Relaxed structures from a DFT study of interstitial H in amorphous In-Ga oxide (In:Ga = 3:1)

They can include metastable forms and reference structures, such as a clean host or a free molecule. Learned potentials proposed many of the starting structures, and made any amorphous part.

A periodic cell (Ga18HIn54O108, charge +1), relaxed in HSE06:
181
Lattice="13.2629 0 0 0 13.2629 0 0 0 13.2629" pbc="T T T"
Ga 2.086 3.374 0.014
O 4.36 10.026 0.131
O 1.498 1.345 0.165
O 9.066 1.135 0.282
O 5.201 7.476 0.399
Ga 7.289 1.489 0.486
O 10.637 8.769 0.508
O 4.035 12.692 0.801
O 0.646 4.202 0.957
O 7.74 9.063 0.981
O 12.302 11.705 0.973
In 7.362 4.805 1.07
In 11.953 5.014 1.135
O 1 9.252 1.132
In 2.582 10.774 1.143
O 9.46 11.376 1.136
In 4.009 6.119 1.446
In 10.293 2.235 1.488
In 9.153 7.559 1.512
O 2.011 6.712 1.609
In 5.666 9.189 1.604
O 6.347 11.379 1.649
O 2.877 2.876 1.734
O 5.48 4.716 1.799
In 11.181 10.203 1.974
O 10.587 6.163 2.138
O 6.53 1.33 2.161
O 8.647 3.562 2.202
In 1.762 1.162 2.292
O 1.483 12.193 2.32
O 11.63 3.386 2.382
In 5.235 12.923 2.589
In 8.122 10.706 2.651
In 4.584 3.166 2.798
In 1.414 4.703 2.804
O 7.874 6.323 2.763
In 0.581 7.9 2.767
O 3.535 10.331 3.027
O 4.64 7.643 3.051
O 9.624 9.212 3.09
Ga 13.018 12.292 3.084
O 13.123 0.872 3.161
O 9.797 1.328 3.336
O 3.477 0.525 3.414
O 11.276 11.823 3.399
O 3.381 4.891 3.529
O 13.221 6.04 3.508
O 12.43 9.262 3.518
In 9.573 5.129 3.596
O 6.665 9.333 3.57
In 7.816 2.249 3.704
In 6.527 7.19 4.026
O 0.993 3.189 4.139
Ga 3.52 8.736 4.081
In 2.664 11.95 4.134
Ga 10.024 12.935 4.122
In 12.25 2.477 4.219
O 8.423 12.079 4.199
O 5.699 2.568 4.372
O 1.721 8.568 4.366
O 5.61 12.021 4.453
In 10.742 8.841 4.812
O 0.545 11.614 4.769
O 11.066 4.171 4.876
O 8.341 3.967 4.97
O 5.787 5.442 5.039
Ga 5.948 10.282 5
O 10.089 6.791 5.051
Ga 3.953 5.32 5.212
Ga 0.294 9.741 5.261
In 12.238 5.867 5.472
O 4.478 9.337 5.546
O 7.994 1.258 5.574
O 10.857 0.135 5.718
O 3.484 6.959 5.847
O 12.746 7.849 5.873
In 7.044 12.662 5.939
O 6.977 7.649 6.007
O 2.706 1.481 6.077
In 4.722 1.998 6.095
Ga 6.989 4.597 6.114
O 11.913 10.303 6.098
O 3.015 11.855 6.099
H 7.628 1.887 6.208
In 1.448 3.175 6.176
O 12.666 2.419 6.328
O 3.624 3.951 6.414
In 1.51 7.404 6.521
O 9.524 9.24 6.498
O 6.942 10.628 6.501
In 9.937 4.003 6.635
O 0.916 5.28 6.568
In 12.377 12.259 6.713
In 8.884 7.199 6.765
O 1.424 9.486 6.81
O 5.511 0.358 6.992
In 5.133 7.776 6.984
Ga 2.439 0.028 7.07
Ga 9.783 0.564 7.205
O 6.319 3.243 7.208
O 8.274 5.211 7.32
O 11.228 5.447 7.344
O 8.597 12.46 7.406
Ga 8.532 10.504 7.545
In 3.08 10.406 7.58
O 0.676 0.087 7.698
O 9.33 2.328 7.702
In 11.443 9.395 7.974
O 5.37 6.037 8.103
O 11.257 0.244 8.301
In 12.668 1.897 8.323
O 4.691 9.347 8.286
O 1.216 3.105 8.353
In 4.572 4.075 8.353
Ga 1.254 5.116 8.522
O 1.923 6.912 8.512
O 10.01 7.57 8.509
O 12.569 11.152 8.645
O 3.104 12.42 8.593
O 4.064 2.043 8.82
O 7.556 9.135 8.823
In 7.688 2.974 8.926
Ga 11.562 6.38 8.924
O 9.891 10.525 8.888
In 5 0.108 9.011
O 12.543 7.991 9.007
O 6.396 11.816 9.334
O 12.934 5.139 9.422
Ga 6.039 10.02 9.406
In 0.998 12.153 9.527
O 1.989 10.201 9.593
O 2.929 4.608 9.663
Ga 8.815 8.168 9.781
O 6.713 1.327 9.856
In 10.982 12.015 9.93
O 6.059 4.003 9.995
In 6.184 6.093 9.978
In 1.147 8.222 9.952
In 2.43 2.521 10.059
O 12.142 2.175 10.296
O 8.068 6.532 10.321
O 8.989 3.472 10.513
O 1.707 0.64 10.617
In 7.641 12.885 10.729
O 11.034 6.242 10.767
O 9.633 0.194 10.876
O 5.248 9.494 10.982
O 4.571 6.607 11.076
O 12.82 12.507 11.072
In 3.305 10.509 11.201
O 4.344 12.339 11.205
Ga 3.031 5.594 11.256
O 1.355 6.391 11.291
O 9.536 8.649 11.337
In 10.354 2.171 11.369
In 5.728 2.455 11.459
In 12.863 4.919 11.471
In 9.353 5.263 11.53
O 1.066 3.338 11.632
O 13.191 8.981 11.676
O 3.728 2.223 11.829
O 2.739 8.535 11.803
In 0.049 1.283 11.852
O 10.777 11.091 11.909
O 7.468 11.23 11.947
In 11.391 7.962 11.986
Ga 4.567 8.183 12.108
In 3.025 0.26 12.39
O 6.437 0.523 12.433
O 11.042 4.073 12.517
In 13.064 10.917 12.482
O 1.882 11.473 12.499
In 8.963 10.049 12.74
O 3.226 4.88 12.944
In 5.666 11.76 12.897
O 11.532 1.271 13
O 6.941 3.16 13.006
O 12.605 6.516 13.053
In 1.224 7.627 13.05
O 8.555 6.036 13.246
In 10.511 12.72 13.196

A periodic cell (Ga18HIn54O108, charge +1), relaxed in r2SCAN:
181
Lattice="13.2629 0 0 0 13.2629 0 0 0 13.2629" pbc="T T T"
Ga 2.094 3.37 0.003
O 8.531 6.048 0.012
O 4.359 10.019 0.12
O 1.504 1.38 0.178
O 9.062 1.13 0.315
O 5.184 7.456 0.425
Ga 7.291 1.497 0.531
O 10.646 8.768 0.498
O 4.066 12.686 0.78
O 0.649 4.196 0.928
O 7.719 9.074 0.978
O 12.338 11.718 1
In 7.365 4.794 1.129
O 1.002 9.271 1.133
In 2.592 10.785 1.137
O 9.479 11.375 1.127
In 11.976 5.067 1.162
In 10.331 2.294 1.438
In 4.01 6.064 1.481
In 9.141 7.563 1.511
O 2.01 6.699 1.604
In 5.626 9.18 1.638
O 6.35 11.383 1.649
O 2.91 2.915 1.728
O 5.485 4.676 1.87
In 11.191 10.183 1.971
O 6.524 1.371 2.214
O 10.608 6.22 2.168
O 8.65 3.528 2.255
O 1.544 12.254 2.28
In 1.718 1.272 2.364
O 11.633 3.455 2.399
In 8.126 10.671 2.62
In 5.25 12.935 2.585
In 4.636 3.06 2.841
In 1.412 4.651 2.805
O 7.871 6.314 2.77
In 0.584 7.875 2.756
O 3.559 10.32 3.038
Ga 13.034 12.27 2.964
O 13.044 0.845 3.068
O 4.63 7.626 3.082
O 9.62 9.181 3.085
O 9.985 1.374 3.338
O 3.516 0.605 3.409
O 11.318 11.761 3.42
O 3.373 4.856 3.55
O 13.223 6.007 3.51
O 12.44 9.237 3.52
In 9.589 5.112 3.585
O 6.652 9.336 3.589
In 7.911 2.192 3.862
In 6.532 7.175 4.049
O 0.981 3.042 4.054
Ga 3.513 8.718 4.12
In 2.683 11.988 4.115
O 8.489 12.077 4.111
Ga 10.093 12.942 4.077
In 12.123 2.373 4.208
O 1.702 8.554 4.378
O 5.755 2.548 4.477
O 5.643 12.06 4.475
O 0.611 11.618 4.7
In 10.737 8.812 4.816
O 11.052 4.147 4.883
O 8.348 3.994 4.996
Ga 5.945 10.301 5.013
O 5.77 5.442 5.076
O 10.051 6.764 5.063
Ga 3.93 5.339 5.216
Ga 0.284 9.795 5.212
In 12.215 5.846 5.475
O 4.446 9.397 5.582
O 10.921 0.195 5.658
O 8.253 1.196 5.672
O 3.478 7.007 5.811
In 7.24 12.682 5.832
O 12.677 7.853 5.908
O 2.693 1.474 6.039
O 6.972 7.689 6.022
In 1.41 3.166 6.122
Ga 6.956 4.524 6.112
O 11.91 10.333 6.069
O 3.161 11.956 6.096
In 4.698 2.049 6.179
O 12.647 2.429 6.303
O 3.567 3.988 6.435
O 0.897 5.279 6.519
In 1.476 7.428 6.488
O 9.528 9.226 6.511
O 6.957 10.672 6.487
H 4.77 12.767 6.47
In 9.908 3.993 6.642
In 12.299 12.283 6.744
In 8.859 7.161 6.792
O 1.393 9.534 6.785
O 5.38 0.15 6.908
Ga 9.678 0.667 7.046
In 5.124 7.801 6.999
Ga 2.366 0.062 7.08
O 6.231 3.227 7.245
O 8.2 5.158 7.381
O 11.202 5.444 7.351
O 8.664 12.422 7.437
In 3.072 10.417 7.549
Ga 8.537 10.497 7.556
O 0.63 0.093 7.704
O 9.452 2.384 7.853
In 11.45 9.361 7.942
O 5.344 6.075 8.122
O 11.179 0.254 8.25
In 12.567 1.93 8.306
O 1.191 3.098 8.318
O 4.672 9.37 8.315
In 4.55 4.122 8.371
Ga 1.244 5.102 8.483
O 1.929 6.899 8.469
O 10.015 7.552 8.513
O 3.061 12.426 8.585
O 4.037 1.999 8.683
O 12.537 11.136 8.653
O 7.528 9.116 8.797
In 7.696 3.015 8.893
Ga 11.558 6.362 8.93
O 9.866 10.436 8.945
O 12.543 7.976 9.03
In 4.92 0.088 9.161
O 6.384 11.827 9.31
O 12.938 5.125 9.405
Ga 6.04 10.027 9.416
In 0.969 12.144 9.535
O 1.984 10.194 9.567
O 2.912 4.599 9.66
O 6.683 1.33 9.816
Ga 8.833 8.216 9.766
In 1.166 8.204 9.943
In 10.945 12.02 9.895
In 2.415 2.506 10.009
O 6.042 4.023 9.998
In 6.203 6.126 9.985
O 12.126 2.223 10.304
O 8.095 6.555 10.31
O 1.712 0.631 10.614
O 8.91 3.475 10.574
In 7.65 12.906 10.701
O 11.049 6.212 10.777
O 9.646 0.186 10.93
O 5.269 9.507 11.005
O 4.566 6.621 11.074
O 12.789 12.539 11.069
In 3.306 10.509 11.176
O 4.349 12.366 11.17
Ga 3.04 5.584 11.257
O 1.361 6.38 11.283
In 10.332 2.197 11.37
O 9.527 8.617 11.356
In 5.769 2.485 11.475
In 12.858 4.903 11.47
O 1.079 3.335 11.609
In 9.333 5.281 11.556
O 3.752 2.203 11.75
O 13.216 8.987 11.669
O 2.743 8.539 11.784
In 0.049 1.302 11.851
O 10.8 11.072 11.908
O 7.484 11.228 11.909
In 11.409 7.968 11.963
Ga 4.57 8.185 12.13
In 3.018 0.274 12.408
O 6.457 0.535 12.442
In 13.057 10.928 12.473
O 1.89 11.492 12.473
O 11.011 4.07 12.561
In 8.975 10.048 12.733
O 3.257 4.857 12.934
In 5.691 11.752 12.886
O 11.534 1.291 13.005
O 6.957 3.17 13.042
In 1.24 7.635 13.045
O 12.618 6.533 13.052
In 10.493 12.739 13.17

A periodic cell (Ga18HIn54O108, charge +1), relaxed in HSE06:
181
Lattice="13.2629 0 0 0 13.2629 0 0 0 13.2629" pbc="T T T"
Ga 2.061 3.381 0.037
O 8.53 6.013 0.008
O 4.352 10.052 0.112
O 1.52 1.384 0.161
O 9.087 1.122 0.317
O 5.162 7.493 0.411
Ga 7.313 1.47 0.541
O 10.636 8.764 0.493
O 4.076 12.731 0.774
O 12.314 11.696 0.948
O 0.649 4.22 0.963
O 7.73 9.064 0.965
In 7.373 4.773 1.136
In 11.956 5.041 1.134
O 1.01 9.241 1.139
In 2.574 10.76 1.126
O 9.475 11.368 1.111
In 10.317 2.264 1.473
In 4.005 6.1 1.455
In 9.144 7.555 1.5
O 2.014 6.7 1.604
In 5.641 9.197 1.61
O 6.341 11.37 1.645
O 2.894 2.885 1.766
O 5.475 4.712 1.846
In 11.199 10.189 1.958
O 10.582 6.176 2.138
O 6.613 1.295 2.237
In 1.781 1.17 2.304
O 8.652 3.521 2.265
O 1.522 12.205 2.268
O 11.65 3.42 2.37
In 8.132 10.666 2.602
In 5.263 12.938 2.589
In 1.395 4.678 2.831
O 7.874 6.315 2.772
In 0.594 7.889 2.771
In 4.591 3.172 2.876
O 3.554 10.306 3.013
O 4.638 7.62 3.068
O 9.636 9.19 3.069
Ga 13.063 12.274 3.054
O 13.152 0.851 3.154
O 3.497 0.506 3.416
O 10.003 1.367 3.36
O 11.332 11.791 3.384
O 13.221 6.042 3.517
O 12.434 9.241 3.519
O 3.359 4.88 3.573
In 9.583 5.123 3.594
O 6.663 9.323 3.559
In 7.906 2.185 3.857
In 6.522 7.171 4.033
O 0.942 3.162 4.14
Ga 3.527 8.717 4.097
In 2.691 11.926 4.115
O 8.51 12.039 4.107
Ga 10.092 12.935 4.086
In 12.174 2.42 4.204
O 5.705 2.525 4.443
O 1.726 8.549 4.376
O 5.666 12.038 4.46
O 0.64 11.567 4.702
In 10.739 8.837 4.804
O 11.056 4.174 4.877
O 8.346 3.986 4.986
Ga 5.97 10.281 4.993
O 5.773 5.431 5.066
O 10.078 6.792 5.053
Ga 3.936 5.342 5.243
Ga 0.292 9.754 5.242
In 12.229 5.867 5.473
O 4.48 9.369 5.545
O 8.238 1.171 5.636
O 10.898 0.139 5.684
In 7.238 12.665 5.811
O 3.486 6.994 5.857
O 12.735 7.859 5.892
O 6.97 7.673 6.003
O 2.694 1.498 6.068
Ga 6.973 4.541 6.113
O 11.927 10.325 6.092
O 3.159 11.945 6.097
In 4.699 2.062 6.184
In 1.398 3.177 6.168
O 12.626 2.432 6.322
O 3.582 3.99 6.454
In 1.499 7.421 6.521
O 9.54 9.235 6.502
O 6.978 10.661 6.465
H 4.762 12.785 6.461
In 9.918 4.017 6.636
O 0.902 5.291 6.56
In 8.87 7.187 6.763
O 1.432 9.518 6.792
In 12.265 12.272 6.791
O 5.374 0.162 6.892
Ga 9.657 0.667 7.04
In 5.138 7.804 6.995
Ga 2.355 0.056 7.056
O 6.245 3.245 7.245
O 8.228 5.202 7.336
O 11.213 5.463 7.341
O 8.63 12.437 7.431
Ga 8.541 10.51 7.549
In 3.07 10.432 7.572
O 0.622 0.079 7.689
O 9.415 2.4 7.809
In 11.435 9.381 7.962
O 5.346 6.084 8.141
O 11.161 0.268 8.257
In 12.567 1.917 8.307
O 1.178 3.101 8.346
O 4.686 9.39 8.275
In 4.561 4.123 8.379
Ga 1.233 5.113 8.508
O 1.909 6.911 8.507
O 9.993 7.562 8.507
O 3.051 12.44 8.575
O 4.048 2.009 8.69
O 12.534 11.152 8.67
O 7.538 9.145 8.816
In 7.692 2.978 8.905
Ga 11.546 6.382 8.926
O 9.881 10.485 8.91
O 12.531 7.993 9.019
In 4.911 0.095 9.154
O 6.361 11.839 9.321
O 12.923 5.147 9.42
Ga 6.032 10.038 9.41
In 0.971 12.157 9.53
O 1.978 10.209 9.588
O 2.914 4.595 9.664
O 6.678 1.323 9.83
Ga 8.811 8.191 9.773
In 10.936 12.045 9.9
In 2.425 2.509 10.014
O 6.054 4.01 10
In 6.189 6.104 10.001
In 1.144 8.218 9.956
O 12.124 2.202 10.295
O 8.067 6.554 10.337
O 1.707 0.643 10.611
O 8.921 3.464 10.573
In 7.639 12.895 10.711
O 11.021 6.237 10.769
O 9.618 0.205 10.896
O 5.228 9.49 10.971
O 4.56 6.591 11.095
O 12.798 12.541 11.059
In 3.296 10.511 11.198
O 4.337 12.361 11.168
Ga 3.024 5.567 11.268
O 1.359 6.381 11.296
O 9.531 8.646 11.336
In 10.34 2.184 11.365
In 5.785 2.473 11.486
In 12.853 4.913 11.465
In 9.336 5.27 11.546
O 1.072 3.343 11.626
O 3.78 2.181 11.714
O 13.194 8.984 11.674
In 0.051 1.308 11.84
O 2.726 8.541 11.798
O 10.773 11.103 11.884
O 7.455 11.22 11.912
In 11.391 7.966 11.97
Ga 4.55 8.179 12.103
In 3.029 0.28 12.388
O 6.477 0.528 12.445
In 13.049 10.934 12.441
O 11.037 4.08 12.523
O 1.883 11.488 12.481
In 8.967 10.059 12.72
O 3.242 4.841 12.945
In 5.678 11.773 12.895
O 11.54 1.285 12.987
O 12.605 6.522 13.041
O 6.944 3.143 13.072
In 1.221 7.623 13.051
In 10.525 12.728 13.186

A periodic cell (Ga18HIn54O108, charge +1), relaxed in r2SCAN:
181
Lattice="13.2629 0 0 0 13.2629 0 0 0 13.2629" pbc="T T T"
Ga 2.106 3.339 0.012
O 9.019 1.194 0.068
O 4.335 9.986 0.145
O 1.475 1.336 0.2
O 5.207 7.428 0.425
Ga 7.251 1.511 0.466
O 10.646 8.7 0.485
O 4.012 12.634 0.808
O 0.616 4.089 1.006
O 7.729 9.026 0.976
O 12.296 11.698 1.047
In 7.319 4.789 1.066
In 11.979 4.983 1.146
O 0.987 9.256 1.124
O 9.484 11.314 1.136
In 2.568 10.789 1.168
In 10.283 2.223 1.368
In 3.997 6.072 1.487
In 9.141 7.484 1.466
O 1.986 6.682 1.624
In 5.622 9.156 1.636
O 6.342 11.36 1.645
O 2.892 2.881 1.736
O 5.462 4.667 1.844
In 11.238 10.086 1.942
O 6.415 1.357 2.122
O 8.58 3.462 2.147
O 10.594 6.13 2.132
O 1.442 12.205 2.346
In 1.684 1.23 2.363
O 11.447 3.417 2.482
In 8.107 10.613 2.569
In 5.193 12.881 2.606
O 7.89 6.254 2.745
In 4.636 3.032 2.796
In 1.442 4.679 2.816
In 0.584 7.916 2.788
O 9.575 1.048 2.947
O 12.982 0.841 3.096
O 4.639 7.642 3.069
O 9.655 9.085 3.1
O 3.562 10.37 3.058
Ga 12.932 12.248 3.062
O 3.463 0.55 3.423
In 9.631 4.883 3.472
O 13.219 6.02 3.493
O 12.492 9.337 3.545
O 11.188 11.73 3.502
O 3.4 4.857 3.552
O 6.668 9.321 3.587
In 7.809 2.109 3.743
In 6.559 7.161 4.011
O 1.034 3.051 4.067
Ga 3.555 8.759 4.126
H 9.982 7.428 4.25
In 2.574 11.969 4.155
Ga 9.859 13.014 4.182
In 12.249 2.43 4.263
O 5.762 2.526 4.433
O 1.759 8.544 4.383
O 8.739 11.522 4.389
O 5.849 12.072 4.437
In 10.319 10.087 4.806
O 0.491 11.655 4.814
O 8.401 3.83 4.938
O 11.128 4.183 4.907
O 9.998 6.713 4.914
O 5.835 5.422 5.028
Ga 6.032 10.318 5.038
Ga 3.996 5.333 5.21
O 8.425 0.849 5.337
Ga 0.204 9.683 5.261
In 12.266 5.953 5.437
O 10.995 0.267 5.589
O 4.509 9.416 5.579
O 3.561 6.997 5.827
Ga 7.042 4.508 6.04
O 7.012 7.729 5.97
O 12.831 7.883 5.97
O 2.74 1.498 6.075
O 3.091 11.916 6.089
In 7.067 12.731 6.097
In 4.758 2.028 6.167
In 1.48 3.187 6.155
O 11.884 10.41 6.155
O 12.71 2.449 6.344
O 3.634 3.983 6.429
O 0.95 5.279 6.526
In 1.58 7.437 6.509
O 9.477 9.323 6.544
In 9.971 4.007 6.635
O 6.899 10.678 6.617
In 8.918 7.246 6.718
In 12.468 12.367 6.685
O 1.417 9.549 6.798
Ga 9.77 0.628 7.031
In 5.193 7.82 6.998
Ga 2.494 0.062 7.102
O 5.498 0.365 7.075
O 6.299 3.284 7.23
O 8.3 5.249 7.205
O 11.185 5.577 7.264
In 3.11 10.423 7.544
O 8.684 12.463 7.499
O 0.734 0.142 7.742
O 9.362 2.348 7.7
Ga 8.49 10.533 7.674
In 11.458 9.39 7.98
O 5.376 6.091 8.129
O 11.26 0.274 8.206
In 12.656 1.931 8.349
O 4.668 9.338 8.347
O 1.234 3.112 8.352
In 4.579 4.13 8.37
Ga 1.264 5.117 8.491
O 1.942 6.907 8.501
O 10.029 7.605 8.479
O 12.579 11.167 8.643
O 3.119 12.408 8.613
O 7.527 9.107 8.84
O 4.086 2.057 8.859
In 7.68 2.945 8.887
Ga 11.568 6.386 8.898
O 9.877 10.46 8.99
In 4.987 0.09 9.102
O 12.527 8 9.093
O 12.913 5.104 9.349
O 6.431 11.797 9.343
Ga 6.024 10.013 9.443
In 1.01 12.15 9.542
O 1.993 10.195 9.588
O 2.927 4.618 9.675
Ga 8.83 8.17 9.763
O 6.716 1.317 9.865
In 10.993 12.032 9.883
O 6.062 4.019 9.999
In 6.196 6.12 10.007
In 1.175 8.219 9.958
In 2.422 2.528 10.064
O 8.116 6.498 10.249
O 12.112 2.21 10.332
O 8.972 3.453 10.478
O 1.716 0.638 10.636
O 11.039 6.178 10.741
In 7.662 12.888 10.743
O 9.667 0.148 10.859
O 5.273 9.508 11.044
O 4.566 6.614 11.097
O 12.805 12.527 11.082
In 3.294 10.497 11.204
O 4.34 12.344 11.196
Ga 3.022 5.602 11.265
O 1.331 6.373 11.266
In 10.292 2.136 11.392
In 5.688 2.467 11.435
In 12.831 4.876 11.423
O 9.529 8.571 11.351
In 9.332 5.23 11.517
O 1.052 3.332 11.639
O 13.212 8.974 11.697
O 2.734 8.514 11.798
In 0.039 1.284 11.867
O 3.685 2.247 11.885
In 11.42 7.926 11.934
O 10.813 11.054 11.928
O 7.497 11.224 11.964
Ga 4.562 8.179 12.151
In 3.007 0.254 12.422
O 6.389 0.51 12.43
In 13.047 10.921 12.498
O 1.87 11.476 12.501
O 10.989 4.021 12.564
In 8.987 10.009 12.719
In 5.666 11.73 12.888
O 11.535 1.239 13.043
O 6.898 3.178 12.975
O 3.194 4.893 12.96
O 12.606 6.466 13.031
In 1.217 7.603 13.053
O 8.507 6.023 13.214
In 10.481 12.7 13.205

A periodic cell (Ga18HIn54O108, charge +1), relaxed in HSE06:
181
Lattice="13.2629 0 0 0 13.2629 0 0 0 13.2629" pbc="T T T"
Ga 2.08 3.345 0.043
O 9.032 1.163 0.097
O 4.333 10.002 0.143
O 1.477 1.327 0.186
O 5.193 7.454 0.406
Ga 7.262 1.478 0.473
O 10.645 8.704 0.486
O 4.001 12.65 0.813
O 0.625 4.11 1.038
O 7.748 9.015 0.967
O 12.272 11.673 0.975
In 7.338 4.767 1.062
In 11.969 4.963 1.124
O 1.008 9.225 1.129
O 9.483 11.305 1.128
In 2.555 10.777 1.164
In 10.271 2.205 1.386
In 4.006 6.095 1.46
In 9.153 7.475 1.456
O 2.002 6.68 1.623
In 5.642 9.161 1.608
O 6.341 11.345 1.639
O 2.896 2.827 1.75
O 5.465 4.687 1.806
In 11.258 10.097 1.939
O 6.457 1.311 2.134
O 10.581 6.093 2.11
O 8.587 3.46 2.157
In 1.738 1.131 2.313
O 1.408 12.149 2.372
O 11.472 3.391 2.452
In 8.121 10.594 2.55
In 5.203 12.871 2.607
O 7.893 6.261 2.739
In 4.62 3.103 2.797
In 1.444 4.721 2.832
In 0.606 7.932 2.802
O 9.607 1.071 2.987
O 4.659 7.642 3.05
O 3.557 10.364 3.041
O 9.693 9.09 3.098
O 13.081 0.854 3.179
Ga 12.959 12.263 3.195
O 3.447 0.461 3.428
O 3.413 4.868 3.547
In 9.615 4.894 3.477
O 13.229 6.056 3.499
O 12.526 9.366 3.54
O 11.209 11.749 3.488
O 6.685 9.311 3.564
In 7.804 2.101 3.744
In 6.56 7.163 4
O 1.029 3.176 4.139
Ga 3.576 8.761 4.1
In 12.305 2.495 4.242
H 9.997 7.44 4.245
In 2.587 11.916 4.168
Ga 9.842 13.013 4.199
O 5.728 2.518 4.403
O 1.79 8.549 4.379
O 8.759 11.501 4.352
O 5.859 12.057 4.429
In 10.331 10.098 4.801
O 8.393 3.824 4.928
O 11.123 4.202 4.893
O 10.001 6.729 4.909
O 0.507 11.647 4.873
O 5.843 5.422 5.021
Ga 6.057 10.305 5.02
Ga 4.008 5.329 5.214
O 8.393 0.824 5.313
Ga 0.214 9.656 5.279
In 12.282 5.949 5.438
O 4.544 9.387 5.542
O 10.953 0.172 5.643
O 3.564 6.976 5.851
O 12.881 7.859 5.94
Ga 7.054 4.519 6.041
O 7.003 7.723 5.959
O 2.741 1.515 6.098
O 3.089 11.9 6.101
In 7.038 12.736 6.1
In 4.753 2.05 6.158
In 1.473 3.194 6.194
O 11.89 10.379 6.162
O 12.695 2.442 6.342
O 3.651 3.984 6.436
In 1.599 7.426 6.529
O 9.471 9.343 6.533
In 9.973 4.023 6.625
O 0.96 5.281 6.566
O 6.912 10.686 6.598
In 8.915 7.277 6.694
In 12.448 12.34 6.722
O 1.443 9.528 6.801
In 5.192 7.816 6.989
Ga 2.482 0.057 7.085
O 5.49 0.397 7.067
Ga 9.756 0.617 7.06
O 6.311 3.301 7.236
O 8.324 5.283 7.161
O 11.206 5.569 7.264
O 8.636 12.486 7.515
In 3.094 10.431 7.573
O 0.725 0.132 7.733
O 9.34 2.361 7.669
Ga 8.487 10.549 7.668
In 11.437 9.415 8.005
O 5.37 6.097 8.146
O 11.252 0.286 8.225
In 12.657 1.918 8.34
O 4.678 9.354 8.306
O 1.214 3.112 8.375
In 4.583 4.128 8.376
Ga 1.257 5.128 8.513
O 1.925 6.921 8.528
O 10.007 7.613 8.467
O 12.571 11.185 8.647
O 3.11 12.422 8.608
O 4.077 2.07 8.861
In 7.677 2.915 8.895
Ga 11.561 6.403 8.892
O 7.536 9.146 8.86
O 9.886 10.505 8.961
In 4.974 0.11 9.085
O 12.519 8.016 9.066
O 12.909 5.132 9.372
Ga 6.009 10.024 9.435
O 6.389 11.814 9.356
In 1.006 12.165 9.538
O 1.978 10.209 9.606
O 2.922 4.615 9.676
Ga 8.815 8.158 9.768
O 6.699 1.316 9.874
In 10.975 12.063 9.889
O 6.066 4.008 10.002
In 6.182 6.1 10.016
In 1.153 8.227 9.965
In 2.423 2.53 10.072
O 12.116 2.189 10.319
O 8.087 6.509 10.278
O 8.975 3.448 10.478
O 1.708 0.645 10.637
O 11.018 6.204 10.732
In 7.641 12.878 10.748
O 9.623 0.188 10.802
O 5.229 9.496 11.01
O 4.561 6.591 11.111
O 12.806 12.527 11.068
In 3.276 10.498 11.223
O 4.32 12.331 11.212
Ga 3.012 5.587 11.274
O 1.333 6.376 11.281
O 9.538 8.6 11.335
In 10.302 2.128 11.373
In 5.699 2.46 11.447
In 12.832 4.885 11.423
In 9.337 5.226 11.501
O 1.046 3.334 11.657
O 13.186 8.97 11.696
O 2.718 8.515 11.804
In 0.036 1.285 11.859
O 3.705 2.224 11.857
O 10.768 11.099 11.896
In 11.404 7.92 11.95
O 7.468 11.214 11.961
Ga 4.544 8.176 12.127
In 3.012 0.256 12.409
O 6.396 0.497 12.432
O 11.017 4.032 12.526
In 13.035 10.923 12.458
O 1.855 11.468 12.513
In 8.982 10.025 12.706
In 5.65 11.738 12.894
O 11.528 1.241 13.024
O 6.899 3.148 12.994
O 3.188 4.873 12.965
O 12.601 6.458 13.025
In 1.207 7.595 13.058
O 8.523 5.991 13.212
In 10.513 12.688 13.234
